Relaxed surfaces of InNZr3 (Pm-3m)

Miller indices refer to the conventional cell with roughly a = 4.5 Å. A slab's termination, or an adsorbate's site, needn't be the most stable one. Unless it was free, the lattice is the bulk crystal's, which may come from another functional.

A (100) slab with N added as an adsorbate (In4N5Zr12), relaxed in RPBE with the first 10 atoms held:
21
Lattice="4.5481 4.5481 0 -4.5481 4.5481 0 0 0 21.8221" pbc="T T F"
In 0 0 6.229
In 0 4.548 6.229
Zr -2.274 2.274 6.314
Zr 2.274 2.274 6.314
N -2.274 2.274 8.524
Zr 0 2.274 8.524
N 2.274 2.274 8.524
Zr -2.274 4.548 8.524
Zr 2.274 4.548 8.524
Zr 0 6.822 8.524
In 0 0 10.757
Zr 2.274 2.274 10.809
Zr 2.274 6.822 10.809
In 0 4.548 10.909
Zr -0.001 2.131 13.142
Zr -2.417 4.548 13.142
Zr 2.416 4.548 13.143
Zr 0 6.964 13.143
N -2.274 2.274 13.236
N 2.274 2.274 13.235
N 4.548 4.548 13.639
